Relaxed structures: Pnma GdGaO3(001) on Pm-3m SrTiO3(110)

1 cell of GdGaO3(001) on 2 of SrTiO3(110), with [100] along [1-10]; the film is strained by +3.0% and −0.2% in the plane and −1.1% along its normal. The learned potential PET-MAD placed the film on the substrate, for up to three pairs of terminations. DFT then relaxed up to 6 Å on each side of the interface, with the rest of the substrate held and the rest of the film rigid, and the same atoms of each slab alone.

The interface (14 Ga, 14 Gd, 84 O, 14 Sr and 14 Ti atoms), relaxed in r2SCAN+rVV10:
140
Lattice="0 5.5182 0 -7.804 0 0 0 0 50.4" pbc="T T F"
O -5.85 4.438 6.85
O -1.948 4.438 6.85
O -7.802 2.602 7.756
O -3.9 2.602 7.756
Sr -7.802 0.075 7.932
Sr -3.901 0.075 7.932
Ti -5.852 3.034 7.879
Ti -1.95 3.034 7.879
O -5.852 1.203 9.169
O -1.95 1.203 9.169
O -5.854 3.964 9.429
O -1.952 3.964 9.429
Ti -5.851 0.065 10.656
Ti -1.949 0.065 10.656
Sr -7.803 2.793 10.702
Sr -3.901 2.793 10.702
O -3.902 5.502 10.664
O 0 5.502 10.664
O -5.853 1.38 12.049
O -1.951 1.38 12.049
O -5.853 4.139 12.049
O -1.951 4.139 12.049
Sr -3.902 0 13.428
Sr 0 0 13.428
Ti -5.853 2.759 13.428
O -3.902 2.759 13.428
Ti -1.951 2.759 13.428
O 0 2.759 13.428
O -5.853 1.38 14.808
O -1.951 1.38 14.808
O -5.853 4.139 14.808
O -1.951 4.139 14.808
Ti -5.853 0 16.188
O -3.902 0 16.188
Ti -1.951 0 16.188
O 0 0 16.188
Sr -3.902 2.759 16.188
Sr 0 2.759 16.188
O -5.853 1.38 17.567
O -1.951 1.38 17.567
O -5.853 4.139 17.567
O -1.951 4.139 17.567
Sr -3.902 0 18.947
Sr 0 0 18.947
Ti -5.853 2.759 18.947
O -3.902 2.759 18.947
Ti -1.951 2.759 18.947
O 0 2.759 18.947
O -5.812 1.345 20.291
O -1.989 1.346 20.291
O -5.81 4.106 20.362
O -1.992 4.107 20.362
O -7.802 5.499 21.567
Ti -5.886 0.014 21.713
Ti -1.939 0.013 21.714
Sr -3.908 2.744 21.663
Sr -0.004 2.796 21.668
O -3.899 0.011 21.817
O -6.019 1.467 23.004
O -1.782 1.467 23.004
O -5.992 4.213 23.171
O -1.81 4.213 23.17
O -3.901 2.801 24.207
Sr -0.004 0.081 24.392
Sr -3.906 5.398 24.402
Ti -5.834 2.739 24.492
Ti -1.984 2.737 24.489
O -7.802 2.768 24.842
O -2.264 1.248 25.653
O -5.54 1.251 25.654
O -5.571 3.92 26.033
O -2.232 3.919 26.033
O 0 5.406 26.798
Gd -3.904 2.502 27.041
Ga -5.861 0.055 27.159
Ga -1.945 0.054 27.159
Gd -0.001 3.137 27.213
O -3.903 0.212 27.61
O -6.245 1.724 28.19
O -1.56 1.722 28.189
O -6.22 4.453 28.724
O -1.584 4.453 28.723
O -3.901 2.958 29.24
Gd 0 0.386 29.616
Ga -5.856 2.803 29.767
Ga -1.951 2.804 29.761
Gd -3.906 5.211 29.843
O -0.004 2.639 30.253
O -5.44 1.147 30.786
O -2.366 1.145 30.789
O -5.43 3.908 31.328
O -2.371 3.91 31.327
O -7.795 5.373 31.821
Gd -3.899 2.447 32.246
Ga -5.859 0.043 32.354
Ga -1.958 0.043 32.355
Gd -0.016 3.157 32.463
O -3.924 0.229 32.886
O -6.316 1.724 33.389
O -1.542 1.681 33.401
O -1.541 4.44 33.921
O -6.314 4.484 33.935
O -3.924 2.985 34.435
Gd -0.015 0.399 34.86
Ga -5.86 2.803 34.969
Ga -1.958 2.801 34.968
Gd -3.9 5.206 35.074
O -7.795 2.616 35.501
O -5.406 1.12 36.001
O -2.374 1.164 36.014
O -5.404 3.88 36.548
O -2.376 3.924 36.535
O -7.795 5.373 37.048
Gd -3.899 2.447 37.474
Ga -5.859 0.043 37.581
Ga -1.958 0.043 37.581
Gd -0.016 3.157 37.69
O -3.924 0.229 38.114
O -6.316 1.724 38.616
O -1.542 1.681 38.628
O -1.498 4.433 39.143
O -6.328 4.451 39.151
O -3.917 3.025 39.64
Gd -0.013 0.389 40.066
Ga -5.863 2.824 40.186
Ga -1.976 2.82 40.192
Gd -3.925 5.196 40.336
O -0.022 2.57 40.741
O -5.495 1.124 41.054
O -2.365 1.131 41.066
O -5.465 3.932 41.8
O -2.378 3.936 41.799
O -0.02 5.239 42.484
Ga -5.845 0.187 42.693
Ga -1.997 0.186 42.693
Gd -3.917 2.427 42.789
Gd -0.017 2.914 42.876
O -3.924 0.179 43.117
O -6.055 1.835 43.604
O -1.782 1.833 43.605

The strained slab of Pnma GdGaO3(001) alone (14 Ga, 14 Gd and 42 O atoms), relaxed in r2SCAN+rVV10:
70
Lattice="0 5.5182 0 -7.804 0 0 0 0 30.72" pbc="T T F"
O -5.682 3.794 6.674
O -2.134 3.792 6.676
O -0.006 5.436 7.233
Gd -3.909 2.679 7.428
Gd -0.005 3.16 7.521
Ga -5.878 5.416 7.611
Ga -1.938 5.415 7.611
O -3.908 0.332 7.822
O -6.224 1.663 8.499
O -1.59 1.662 8.499
O -6.2 4.469 9.245
O -1.612 4.47 9.245
O -3.906 2.994 9.607
Gd -0.004 0.399 9.985
Ga -5.86 2.785 10.14
Ga -1.956 2.785 10.132
Gd -3.91 5.223 10.234
O -0.008 2.616 10.614
O -5.433 1.161 11.163
O -2.381 1.159 11.167
O -5.421 3.903 11.728
O -2.388 3.905 11.727
O -7.799 5.369 12.204
Gd -3.903 2.444 12.63
Ga -5.864 0.039 12.737
Ga -1.963 0.039 12.738
Gd -0.02 3.153 12.846
O -3.928 0.225 13.27
O -6.32 1.72 13.773
O -1.546 1.678 13.784
O -1.545 4.436 14.304
O -6.318 4.481 14.318
O -3.928 2.981 14.819
Gd -0.019 0.395 15.243
Ga -5.865 2.8 15.352
Ga -1.963 2.798 15.352
Gd -3.904 5.202 15.458
O -7.799 2.612 15.884
O -5.41 1.116 16.384
O -2.379 1.161 16.398
O -5.409 3.876 16.931
O -2.38 3.92 16.918
O -7.799 5.369 17.431
Gd -3.903 2.444 17.857
Ga -5.864 0.039 17.964
Ga -1.963 0.039 17.965
Gd -0.02 3.153 18.073
O -3.928 0.225 18.497
O -6.32 1.72 19
O -1.546 1.678 19.011
O -6.332 4.447 19.534
O -1.502 4.43 19.526
O -3.921 3.021 20.023
Gd -0.018 0.386 20.45
Ga -5.868 2.821 20.569
Ga -1.981 2.816 20.576
Gd -3.929 5.192 20.719
O -0.026 2.566 21.125
O -5.5 1.12 21.438
O -2.369 1.128 21.45
O -5.47 3.928 22.183
O -2.382 3.932 22.182
O -0.024 5.235 22.867
Ga -5.849 0.183 23.076
Ga -2.001 0.182 23.076
Gd -3.922 2.423 23.173
Gd -0.021 2.91 23.259
O -3.929 0.176 23.5
O -6.06 1.831 23.988
O -1.786 1.83 23.988
